Relaxed point defects in La2O3 (P-3m1)

Each is one defect in a periodic cell, named by the atoms that it adds and removes. Nearby atoms may have rearranged, and its site needn't be the most stable one. Unless it was free, the lattice is the bulk crystal's, which may come from another functional.

One interstitial Mg atom (La24MgO36, charge +2), loosely relaxed in r2SCAN:
61
Lattice="7.8706 0 -6.1264 -3.9353 6.8161 -6.1264 3.9353 6.8161 6.1264" pbc="T T T"
Mg 3.939 6.819 -9.193
O 2.206 5.812 -8.248
O 5.673 5.823 -8.248
O 3.933 8.82 -8.247
La 3.94 4.411 -7.397
La 1.851 8.021 -7.402
La 6.02 8.022 -7.394
O 5.905 3.414 -6.127
O 0.005 6.817 -6.126
O 5.904 10.226 -6.128
O 3.936 6.819 -5.86
La 7.868 2.408 -4.857
La -1.852 5.615 -4.86
La 5.791 12.43 -4.856
La 4.029 2.177 -4.55
La 2.019 5.687 -4.568
La 5.874 5.724 -4.566
La 3.915 9.046 -4.565
La 7.912 9.221 -4.55
La -0.134 9.057 -4.549
O 6.133 1 -4.011
O 7.852 4.517 -3.95
O -0.015 4.575 -3.953
O -2.201 7.823 -4.014
O 3.972 11.36 -3.95
O 7.877 11.629 -4.009
O 3.949 4.476 -3.944
O 1.9 7.979 -3.945
O 5.958 8.002 -3.942
O 3.948 2.243 -2.178
O -0.015 2.346 -2.186
O 9.785 5.633 -2.187
O -0.034 9.093 -2.178
O 7.891 9.117 -2.177
O 2.038 12.475 -2.185
O 1.954 5.688 -2.149
O 5.905 5.669 -2.149
O 3.947 9.101 -2.148
La 1.916 1.131 -1.567
La 7.829 4.414 -1.577
La -0.096 4.648 -1.579
La 9.869 7.912 -1.564
La 0.023 11.409 -1.564
La 4.074 11.397 -1.58
La 3.918 4.544 -1.495
La 5.914 7.94 -1.49
La 1.973 7.969 -1.493
O 1.952 3.407 0.04
O 5.902 3.396 -0.05
O -0.009 6.828 -0.045
O 3.937 6.818 0
O 7.883 6.804 0.04
O 1.972 10.235 0.043
O 5.916 10.231 -0.048
La 1.954 5.694 1.489
La 5.901 5.663 1.487
La 3.953 9.09 1.49
O 3.926 4.535 2.144
O 5.918 7.948 2.144
O 1.966 7.966 2.147
O 3.933 6.817 5.857

One interstitial Mg atom (La24MgO36), loosely relaxed in r2SCAN:
61
Lattice="7.8706 0 -6.1264 -3.9353 6.8161 -6.1264 3.9353 6.8161 6.1264" pbc="T T T"
Mg 4.528 6.51 -9.379
O 1.901 5.544 -8.325
O 5.927 5.717 -8.18
O 3.975 9.283 -8.185
La 2.057 7.885 -7.708
La 3.919 4.509 -7.46
La 5.928 8.046 -7.453
O 5.895 3.427 -6.139
O 0.143 6.754 -6.096
O 6.001 10.305 -6.092
O 3.874 6.831 -5.985
La -1.655 5.504 -5.132
La 3.86 2.255 -4.575
La 7.822 2.321 -4.583
La 1.992 5.725 -4.588
La 5.877 5.713 -4.604
La -0.055 9.074 -4.628
La 3.876 9.069 -4.647
La 7.902 9.179 -4.578
La 5.897 12.542 -4.637
O -1.991 7.732 -4.085
O 5.773 1.216 -4.008
O 0.022 4.52 -3.994
O 3.93 4.53 -3.965
O 7.832 4.6 -3.968
O 5.918 7.999 -4.022
O 3.908 11.349 -4.01
O 8.099 11.524 -4.047
O 1.914 7.983 -3.933
O -0.008 2.303 -2.176
O 5.847 5.714 -2.19
O 9.798 5.719 -2.188
O 3.92 9.016 -2.238
O -0.067 9.101 -2.19
O 7.846 9.162 -2.186
O 3.899 2.257 -2.12
O 1.961 5.679 -2.142
O 1.972 12.464 -1.978
La 3.997 11.257 -1.626
La 1.916 1.175 -1.49
La 3.931 4.515 -1.5
La -0.043 4.57 -1.515
La 7.831 4.639 -1.486
La 1.918 7.952 -1.51
La 5.901 7.966 -1.536
La 9.835 7.987 -1.477
La -0.098 11.392 -1.529
O 11.664 6.88 -0.079
O 0.027 6.904 -0.002
O 7.811 6.854 -0.014
O 2.039 10.103 0.01
O 5.894 10.155 -0.039
O 1.935 3.375 0.052
O 5.823 3.49 0.06
O 3.929 6.824 0.056
La 5.855 5.647 1.531
La 1.931 5.709 1.504
La 3.929 9.021 1.513
O 3.89 4.556 2.199
O 5.866 7.892 2.243
O 1.949 7.965 2.204

One interstitial Mg atom (La24MgO36, charge +1, atomic moments summing to 0.6 μB), loosely relaxed in r2SCAN:
61
Lattice="7.8706 0 -6.1264 -3.9353 6.8161 -6.1264 3.9353 6.8161 6.1264" pbc="T T T"
Mg 4.61 6.438 -9.13
O 2.018 5.544 -8.329
O 4.038 9.229 -8.241
O 5.782 5.767 -7.669
La 2.048 7.912 -7.646
La 3.838 4.379 -7.299
La 5.993 8.161 -7.324
O 5.89 3.227 -6.11
O 0.114 6.831 -6.129
O 6.071 10.356 -6.104
O 3.694 6.925 -5.922
La -1.786 5.579 -5.287
La 5.853 5.73 -4.685
La 5.928 12.475 -4.661
La 3.963 2.189 -4.576
La 7.864 2.304 -4.617
La 1.918 5.748 -4.556
La -0.097 9.045 -4.618
La 3.821 9.06 -4.629
La 7.95 9.2 -4.536
O 3.91 4.517 -4.076
O 7.81 4.596 -4.06
O 5.911 8.005 -4.088
O 5.902 1.108 -3.956
O -0.143 4.619 -3.962
O 3.935 11.368 -4.008
O -2.022 7.628 -3.949
O 1.867 7.991 -3.88
O 8.168 11.578 -3.926
O 5.837 5.701 -2.253
O 9.782 5.697 -2.256
O 0.001 2.34 -2.214
O 3.945 2.269 -2.184
O 3.924 9.045 -2.24
O -0.086 9.123 -2.209
O 1.934 5.637 -2.121
O 7.827 9.121 -2.148
O 1.995 12.483 -2.026
La 4.027 11.291 -1.651
La 1.937 1.212 -1.575
La 7.817 4.622 -1.557
La 5.853 7.931 -1.553
La -0.088 11.405 -1.619
La 3.94 4.521 -1.536
La -0.089 4.569 -1.536
La 1.92 7.966 -1.483
La 9.857 7.961 -1.498
O 5.816 10.175 -0.05
O 5.875 3.462 -0.011
O 3.958 6.835 -0.018
O 7.855 6.791 -0.002
O 0.116 7.021 0.026
O 1.997 10.123 -0.013
O 1.931 3.274 0.052
La 1.929 5.736 1.458
La 5.88 5.666 1.487
La 3.932 9.101 1.492
O 3.904 4.557 2.118
O 5.881 7.925 2.175
O 1.985 7.98 2.199
O 3.856 6.841 6.003
